Relaxed structures: Ibam V6Si5(110) on Fm-3m TiC(100)

2 cells of V6Si5(110) on 9 of TiC(100), with [1-11] along [011]; the film is strained by +3.2% and −2.5% in the plane and +0.0% along its normal. The learned potential PET-MAD placed the film on the substrate, for up to three pairs of terminations. DFT then relaxed up to 6 Å on each side of the interface, with the rest of the substrate held and the rest of the film rigid, and the same atoms of each slab alone.

The interface (54 C, 40 Si, 54 Ti and 48 V atoms), relaxed in r2SCAN+rVV10:
196
Lattice="-9.1767 0 0 -3.0589 -9.1767 0 0 0 38.4" pbc="T T F"
C -9.178 -6.118 6.561
C -6.119 -6.118 6.561
C -3.06 -6.118 6.561
C -9.178 -3.059 6.561
C -6.119 -3.059 6.561
C -3.06 -3.059 6.561
C -6.119 0 6.561
C -3.06 0 6.561
C -0.001 0 6.561
Ti -10.708 -7.647 6.662
Ti -7.649 -7.647 6.662
Ti -4.59 -7.647 6.662
Ti -7.649 -4.588 6.662
Ti -4.59 -4.588 6.662
Ti -1.531 -4.588 6.662
Ti -7.649 -1.529 6.662
Ti -4.59 -1.529 6.662
Ti -1.531 -1.529 6.662
C -10.708 -7.648 8.734
C -7.649 -7.648 8.734
C -4.59 -7.648 8.734
C -7.649 -4.589 8.734
C -4.59 -4.589 8.734
C -1.531 -4.589 8.734
C -7.649 -1.53 8.734
C -4.59 -1.53 8.734
C -1.531 -1.53 8.734
Ti -9.178 -9.175 8.751
Ti -6.119 -9.175 8.751
Ti -3.06 -9.175 8.751
Ti -9.178 -6.116 8.751
Ti -6.119 -6.116 8.751
Ti -3.06 -6.116 8.751
Ti -9.178 -3.057 8.751
Ti -6.119 -3.057 8.751
Ti -3.06 -3.057 8.751
Ti -10.707 -7.645 10.895
Ti -7.648 -7.645 10.895
Ti -4.589 -7.645 10.895
C -9.177 -6.119 10.887
C -6.118 -6.119 10.887
C -3.059 -6.119 10.887
Ti -7.648 -4.586 10.895
Ti -4.589 -4.586 10.895
Ti -1.53 -4.586 10.895
C -9.177 -3.06 10.887
C -6.118 -3.06 10.887
C -3.059 -3.06 10.887
Ti -7.648 -1.527 10.895
Ti -4.589 -1.527 10.895
Ti -1.53 -1.527 10.895
C -6.118 -0.001 10.887
C -3.059 -0.001 10.887
C 0 -0.001 10.887
Ti -9.175 -6.137 13.019
Ti -6.115 -6.139 13.025
Ti -3.065 -6.137 13.018
Ti -9.178 -3.032 13.019
Ti -6.121 -3.036 13.015
Ti -3.063 -3.041 13.014
Ti -9.18 -9.173 13.062
Ti -6.119 -9.172 13.061
Ti -3.058 -9.171 13.059
C -10.702 -7.648 13.081
C -7.648 -7.646 13.083
C -4.589 -7.648 13.072
C -7.649 -4.587 13.054
C -4.591 -4.59 13.053
C -1.53 -4.584 13.052
C -7.649 -1.522 13.075
C -4.593 -1.525 13.073
C -1.528 -1.521 13.076
Ti -7.65 -4.585 15.056
Ti -4.598 -4.593 15.086
Ti -1.528 -4.576 15.066
Ti -4.599 -7.655 15.212
Ti -10.678 -7.629 15.189
Ti -7.65 -7.646 15.218
C -9.181 -6.091 15.24
C -6.125 -6.097 15.246
C -3.049 -6.093 15.191
C -9.186 -3.073 15.239
C -6.125 -3.08 15.191
C -3.061 -3.068 15.201
Ti -7.661 -1.514 15.216
Ti -4.596 -1.528 15.181
Ti -1.527 -1.527 15.179
C -3.059 -0.005 15.248
C -9.177 -9.173 15.299
C -3.056 -9.166 15.259
Ti -3.099 -6.09 17.201
Ti -6.176 -3.088 17.215
Ti -3.084 -3.076 17.23
Ti -12.191 -9.057 17.322
Ti -6.109 -6.11 17.317
Ti -9.124 -6.034 17.296
Ti -9.166 -3.1 17.303
Ti -3.105 -0.067 17.328
Ti -6.108 -0.06 17.418
C -4.555 -7.622 17.548
C -7.675 -1.563 17.543
C -4.608 -1.589 17.534
C -7.623 -7.599 17.608
C -10.604 -7.578 17.728
C -1.498 -1.506 17.755
C -4.613 -4.614 17.91
C -1.571 -4.538 18.103
C -7.652 -4.436 18.265
Si -10.826 -6.305 19.189
Si -4.718 -2.825 19.199
Si -9.169 -1.583 19.185
Si -6.461 -7.593 19.335
V -8.71 -7.217 19.494
V -4.132 -6.854 19.524
V -7.116 -2.58 19.463
V -1.678 -0.015 19.539
V -3.222 -4.626 19.584
V -2.28 -2.395 19.558
V -6.166 -4.952 19.794
V -9.28 -4.358 19.802
V -10.812 -8.851 20.038
V -4.611 -0.539 20.145
Si -3.675 -8.254 21.521
Si -8.085 -5.884 21.51
V -10.854 -6.4 21.562
Si -4.323 -5.587 21.649
Si -2.098 -3.735 21.566
Si -7.327 -3.604 21.614
V -9.278 -1.821 21.552
Si -6.552 -1.293 21.555
Si -2.712 -1.048 21.638
Si -8.878 -8.195 21.658
V -4.594 -2.969 21.748
V -6.186 -7.622 21.83
V -10.967 -8.885 22.873
V -9.381 -4.287 22.877
V -6.166 -5.099 23.338
V -4.625 -0.527 23.312
V -8.396 -6.99 23.734
V -3.873 -6.979 23.671
V -3.107 -4.707 23.682
V -6.862 -2.41 23.731
V -2.345 -2.397 23.678
V -1.569 -0.112 23.656
Si -10.672 -6.456 23.978
Si -9.142 -1.875 23.975
Si -6.186 -7.601 24.413
Si -4.657 -3.013 24.413
Si -9.649 -9.128 24.796
Si -8.12 -4.54 24.796
Si -11.968 -8.574 25.144
Si -10.439 -3.986 25.144
Si -4.725 -5.513 25.53
Si -3.195 -0.924 25.53
Si -9.435 -6.683 26.002
Si -7.905 -2.094 26.002
V -7.055 -6.125 26.247
V -2.522 -6.113 26.194
V -5.525 -1.537 26.247
V -0.993 -1.524 26.194
V -7.821 -8.419 26.252
V -6.292 -3.831 26.252
V -4.779 -8.029 26.592
V -3.25 -3.441 26.592
V -10.666 -8.872 27.071
V -9.136 -4.284 27.071
Si -6.698 -7.497 28.235
V -4.699 -5.535 28.238
Si -5.168 -2.909 28.235
V -3.169 -0.946 28.238
Si -2.798 -7.258 28.341
Si -2.012 -4.983 28.326
Si -1.269 -2.669 28.341
Si -0.483 -0.395 28.326
V -9.238 -6.733 28.406
Si -7.218 -4.803 28.401
V -7.709 -2.145 28.406
Si -5.688 -0.214 28.401
V -4.815 -7.974 29.624
V -3.285 -3.386 29.624
V -10.741 -8.813 29.96
V -9.211 -4.225 29.96
V -7.622 -8.43 30.367
V -6.888 -6.219 30.377
V -6.092 -3.842 30.367
V -5.358 -1.63 30.377
V -2.313 -6.112 30.473
V -0.784 -1.524 30.473
Si -9.245 -6.71 30.876
Si -4.576 -5.653 30.889
Si -7.716 -2.122 30.876
Si -3.046 -1.064 30.889
Si -3.434 -8.135 31.592
Si -1.905 -3.547 31.592
Si -5.769 -7.867 31.952
Si -4.24 -3.279 31.952

The strained slab of Ibam V6Si5(110) alone (40 Si and 48 V atoms), relaxed in r2SCAN+rVV10:
88
Lattice="-9.1767 0 0 -3.0589 -9.1767 0 0 0 26.88" pbc="T T F"
Si -10.848 -6.419 6.888
Si -9.319 -1.83 6.888
Si -6.355 -7.509 7.066
Si -4.826 -2.921 7.066
V -8.617 -6.911 7.479
V -7.089 -2.325 7.479
V -4.011 -6.918 7.56
V -3.243 -4.681 7.608
V -2.482 -2.33 7.56
V -1.713 -0.093 7.608
V -10.95 -8.898 8.03
V -9.419 -4.309 8.03
V -6.091 -5.08 8.072
V -4.561 -0.492 8.072
Si -3.7 -8.267 9.532
Si -8.883 -8.11 9.525
V -10.889 -6.354 9.459
Si -8.057 -5.821 9.532
Si -2.17 -3.679 9.532
Si -7.354 -3.522 9.526
V -9.36 -1.766 9.459
Si -6.528 -1.232 9.531
V -6.177 -7.567 9.73
Si -4.292 -5.609 9.651
V -4.647 -2.978 9.73
Si -2.762 -1.021 9.651
V -10.941 -8.82 10.823
V -9.411 -4.232 10.823
V -6.163 -5.038 11.277
V -4.634 -0.45 11.277
V -3.114 -4.67 11.648
V -1.585 -0.081 11.648
V -8.406 -6.969 11.69
V -3.88 -6.954 11.66
V -6.876 -2.38 11.69
V -2.35 -2.365 11.66
Si -10.674 -6.412 11.923
Si -9.144 -1.823 11.923
Si -6.197 -7.565 12.376
Si -4.667 -2.977 12.376
Si -9.659 -9.092 12.758
Si -8.13 -4.504 12.758
Si -11.979 -8.538 13.107
Si -10.449 -3.95 13.107
Si -4.735 -5.477 13.493
Si -3.206 -0.888 13.493
Si -9.445 -6.647 13.965
Si -7.916 -2.058 13.965
V -7.832 -8.383 14.214
V -7.065 -6.089 14.21
V -2.532 -6.077 14.157
V -6.302 -3.795 14.214
V -5.535 -1.501 14.21
V -1.003 -1.488 14.157
V -4.789 -7.993 14.555
V -3.26 -3.405 14.555
V -10.676 -8.836 15.034
V -9.147 -4.248 15.034
Si -6.708 -7.461 16.198
V -4.709 -5.499 16.201
Si -5.178 -2.873 16.198
V -3.179 -0.91 16.201
Si -2.808 -7.222 16.304
Si -2.022 -4.947 16.289
Si -1.279 -2.633 16.304
Si -0.493 -0.359 16.289
V -9.248 -6.697 16.369
Si -7.228 -4.767 16.364
V -7.719 -2.109 16.369
Si -5.698 -0.178 16.364
V -4.825 -7.938 17.587
V -3.295 -3.35 17.587
V -10.751 -8.777 17.923
V -9.221 -4.189 17.923
V -7.632 -8.394 18.33
V -6.898 -6.183 18.34
V -6.102 -3.806 18.33
V -5.368 -1.594 18.34
V -2.323 -6.076 18.435
V -0.794 -1.488 18.435
Si -9.255 -6.674 18.839
Si -7.726 -2.086 18.839
Si -4.586 -5.617 18.852
Si -3.057 -1.028 18.852
Si -3.444 -8.099 19.555
Si -1.915 -3.511 19.555
Si -5.779 -7.832 19.915
Si -4.25 -3.243 19.915

The interface (54 C, 40 Si, 54 Ti and 48 V atoms), relaxed in r2SCAN+rVV10:
196
Lattice="-9.1767 0 0 -3.0589 -9.1767 0 0 0 38.4" pbc="T T F"
C -9.178 -6.118 6.639
C -6.119 -6.118 6.639
C -3.06 -6.118 6.639
C -9.178 -3.059 6.639
C -6.119 -3.059 6.639
C -3.06 -3.059 6.639
C -6.119 0 6.639
C -3.06 0 6.639
C -0.001 0 6.639
Ti -10.708 -7.647 6.739
Ti -7.649 -7.647 6.739
Ti -4.59 -7.647 6.739
Ti -7.649 -4.588 6.739
Ti -4.59 -4.588 6.739
Ti -1.531 -4.588 6.739
Ti -7.649 -1.529 6.739
Ti -4.59 -1.529 6.739
Ti -1.531 -1.529 6.739
Ti -9.178 -9.175 8.828
Ti -6.119 -9.175 8.828
Ti -3.06 -9.175 8.828
C -10.708 -7.648 8.812
C -7.649 -7.648 8.812
C -4.59 -7.648 8.812
Ti -9.178 -6.116 8.828
Ti -6.119 -6.116 8.828
Ti -3.06 -6.116 8.828
C -7.649 -4.589 8.812
C -4.59 -4.589 8.812
C -1.531 -4.589 8.812
Ti -9.178 -3.057 8.828
Ti -6.119 -3.057 8.828
Ti -3.06 -3.057 8.828
C -7.649 -1.53 8.812
C -4.59 -1.53 8.812
C -1.531 -1.53 8.812
Ti -10.707 -7.645 10.973
Ti -7.648 -7.645 10.973
Ti -4.589 -7.645 10.973
C -9.177 -6.119 10.965
C -6.118 -6.119 10.965
C -3.059 -6.119 10.965
Ti -7.648 -4.586 10.973
Ti -4.589 -4.586 10.973
Ti -1.53 -4.586 10.973
C -9.177 -3.06 10.965
C -6.118 -3.06 10.965
C -3.059 -3.06 10.965
Ti -7.648 -1.527 10.973
Ti -4.589 -1.527 10.973
Ti -1.53 -1.527 10.973
C -6.118 -0.001 10.965
C -3.059 -0.001 10.965
C 0 -0.001 10.965
Ti -6.125 -9.173 13.116
C -7.65 -7.65 13.127
C -10.707 -7.648 13.146
C -4.591 -7.646 13.139
Ti -9.177 -6.116 13.117
Ti -6.118 -6.117 13.121
Ti -3.059 -6.116 13.119
C -10.705 -4.588 13.137
C -7.647 -4.585 13.139
C -4.584 -4.583 13.136
Ti -9.176 -3.059 13.117
Ti -6.119 -3.06 13.122
Ti -3.06 -3.06 13.124
C -7.651 -1.53 13.134
C -1.531 -1.527 13.134
Ti -6.121 0 13.121
Ti -0.007 -0.002 13.122
C -4.594 -1.53 13.154
C -6.129 -9.173 15.303
C -3.072 -9.164 15.304
Ti -10.723 -7.657 15.251
Ti -7.653 -7.644 15.257
Ti -4.591 -7.636 15.252
C -9.174 -6.126 15.303
C -6.111 -6.114 15.284
C -3.055 -6.124 15.306
Ti -10.692 -4.594 15.262
Ti -7.635 -4.597 15.256
Ti -4.569 -4.589 15.264
C -9.176 -3.063 15.311
C -6.114 -3.058 15.33
C -3.059 -3.05 15.321
Ti -7.65 -1.519 15.263
Ti -4.602 -1.537 15.262
Ti -1.552 -1.51 15.261
C -6.134 -0.005 15.328
Ti -6.169 -9.117 17.342
Ti -6.083 -6.106 17.334
Ti -9.161 -3.073 17.325
Ti -9.198 -9.17 17.409
Ti -3.115 -9.144 17.376
C -7.658 -7.676 17.407
Ti -9.152 -6.159 17.355
Ti -3.041 -6.159 17.363
C -10.67 -4.603 17.439
C -4.538 -4.57 17.443
Ti -6.114 -3.077 17.383
Ti -3.044 -3.033 17.403
C -7.684 -1.534 17.403
C -1.547 -1.489 17.424
C -7.606 -4.609 17.534
C -10.735 -7.647 17.59
C -4.622 -7.616 17.573
C -4.627 -1.554 17.629
Si -10.265 -4.71 19.245
Si -7.773 -1.354 19.197
Si -1.761 -1.097 19.22
Si -7.356 -7.434 19.274
Si -4.235 -4.752 19.26
V -7.503 -4.886 19.544
Si -11.194 -7.726 19.613
Si -4.698 -1.791 19.607
V -4.759 -7.419 19.729
Si -9.198 -3.053 20.423
V -2.577 -2.9 20.541
V -6.335 -0.046 20.549
V -9.174 -6.571 20.584
V -6.517 -9.112 20.897
V -0.225 -0.59 20.919
V -2.306 -5.413 21.141
V -6.893 -2.538 21.091
V -5.252 -4.269 21.256
Si -7.616 -4.479 22.171
Si -4.628 -8.273 22.393
V -6.554 -6.646 22.406
V -4.928 -1.637 22.373
Si -8.639 -8.22 22.49
Si -4.087 -5.994 22.538
Si -2.285 -1.405 22.508
Si -7.719 -0.932 22.639
V -11.224 -7.619 22.7
Si -3.222 -3.668 22.659
Si -9.58 -5.659 22.752
V -9.648 -3.025 22.87
V -5.468 -4.275 23.742
V -6.72 -8.913 23.76
V -0.511 -0.572 24.282
V -2.101 -5.175 24.359
V -8.936 -7.057 24.624
V -8.171 -4.762 24.62
V -7.406 -2.469 24.624
V -6.641 -0.174 24.62
V -4.293 -7.072 24.676
V -2.764 -2.483 24.676
Si -6.555 -6.498 24.874
Si -5.026 -1.91 24.874
Si -11.266 -7.671 25.344
Si -9.737 -3.083 25.344
Si -4.023 -4.61 25.726
Si -2.493 -0.022 25.726
Si -7.871 -8.644 26.075
Si -6.342 -4.056 26.075
Si -9.805 -5.583 26.461
Si -8.275 -0.994 26.461
Si -5.33 -6.726 26.906
Si -3.8 -2.137 26.906
V -7.6 -6.175 27.131
V -6.071 -1.587 27.131
V -3.71 -8.469 27.169
V -2.942 -6.19 27.157
V -2.18 -3.881 27.169
V -1.412 -1.601 27.157
V -9.84 -8.096 27.525
V -8.311 -3.508 27.525
V -6.594 -8.928 27.999
V -5.064 -4.34 27.999
V -9.794 -5.576 29.121
V -8.265 -0.988 29.121
Si -2.521 -7.54 29.16
Si -0.991 -2.952 29.16
Si -7.94 -7.335 29.267
Si -7.122 -5.033 29.273
Si -3.123 -4.885 29.269
Si -6.41 -2.747 29.267
Si -5.593 -0.445 29.273
Si -1.594 -0.296 29.269
V -5.124 -6.815 29.353
V -3.594 -2.227 29.353
V -6.601 -8.873 30.771
V -9.902 -8.066 30.751
V -5.072 -4.284 30.771
V -8.373 -3.477 30.751
V -3.607 -8.448 31.187
V -2.078 -3.86 31.187
V -7.443 -6.219 31.312
V -2.855 -6.241 31.262
V -1.326 -1.653 31.262
V -5.913 -1.631 31.312
Si -9.681 -5.627 31.726
Si -8.152 -1.038 31.726
Si -5.215 -6.734 31.872
Si -3.686 -2.146 31.872

The strained slab of Ibam V6Si5(110) alone (40 Si and 48 V atoms), relaxed in r2SCAN+rVV10:
88
Lattice="-9.1767 0 0 -3.0589 -9.1767 0 0 0 26.88" pbc="T T F"
Si -10.295 -5.398 6.964
Si -8.766 -0.81 6.964
Si -3.435 -5.138 7.265
Si -1.906 -0.55 7.265
Si -11.482 -7.563 7.987
Si -6.794 -6.508 7.979
Si -9.952 -2.974 7.987
Si -5.265 -1.921 7.979
V -4.554 -7.078 8.442
V -3.025 -2.49 8.441
V -9.148 -7.017 8.512
V -8.417 -4.792 8.529
V -7.619 -2.429 8.512
V -6.887 -0.203 8.529
V -6.797 -8.992 8.937
V -5.268 -4.404 8.937
V -2.055 -5.207 9.278
V -0.526 -0.618 9.279
Si -8.831 -8.401 10.49
V -6.836 -6.469 10.472
Si -7.302 -3.813 10.49
V -5.307 -1.881 10.472
Si -4.86 -8.21 10.587
V -11.328 -7.655 10.647
Si -4.063 -5.944 10.57
Si -3.331 -3.622 10.587
V -9.799 -3.067 10.647
Si -2.534 -1.356 10.57
Si -9.351 -5.72 10.663
Si -7.822 -1.131 10.663
V -6.929 -8.926 11.835
V -5.4 -4.337 11.835
V -2.083 -5.164 12.327
V -0.554 -0.576 12.327
V -9.003 -7.071 12.667
V -4.361 -7.086 12.719
V -8.238 -4.776 12.663
V -7.474 -2.483 12.667
V -2.831 -2.497 12.719
V -6.709 -0.188 12.663
Si -6.623 -6.513 12.917
Si -5.093 -1.924 12.917
Si -11.334 -7.686 13.387
Si -9.804 -3.097 13.387
Si -4.09 -4.624 13.77
Si -2.561 -0.036 13.77
Si -7.939 -8.659 14.118
Si -6.409 -4.07 14.118
Si -9.872 -5.597 14.504
Si -8.343 -1.009 14.504
Si -5.397 -6.74 14.949
Si -3.868 -2.152 14.949
V -3.777 -8.483 15.213
V -7.668 -6.19 15.175
V -3.009 -6.204 15.2
V -2.248 -3.895 15.213
V -6.138 -1.601 15.175
V -1.48 -1.616 15.2
V -9.908 -8.11 15.568
V -8.379 -3.522 15.568
V -6.661 -8.943 16.042
V -5.132 -4.354 16.042
Si -2.588 -7.555 17.203
V -9.862 -5.59 17.164
Si -1.059 -2.966 17.203
V -8.333 -1.002 17.164
Si -8.008 -7.35 17.31
Si -7.19 -5.048 17.316
Si -3.191 -4.899 17.312
Si -6.478 -2.762 17.31
Si -5.66 -0.459 17.316
Si -1.661 -0.311 17.312
V -5.191 -6.83 17.396
V -3.662 -2.241 17.396
V -6.669 -8.887 18.814
V -9.97 -8.08 18.794
V -5.139 -4.298 18.814
V -8.441 -3.492 18.794
V -3.675 -8.462 19.23
V -2.146 -3.874 19.23
V -2.923 -6.255 19.305
V -1.393 -1.667 19.305
V -7.51 -6.234 19.355
V -5.981 -1.645 19.355
Si -9.749 -5.641 19.769
Si -8.22 -1.053 19.769
Si -5.283 -6.748 19.915
Si -3.753 -2.16 19.915
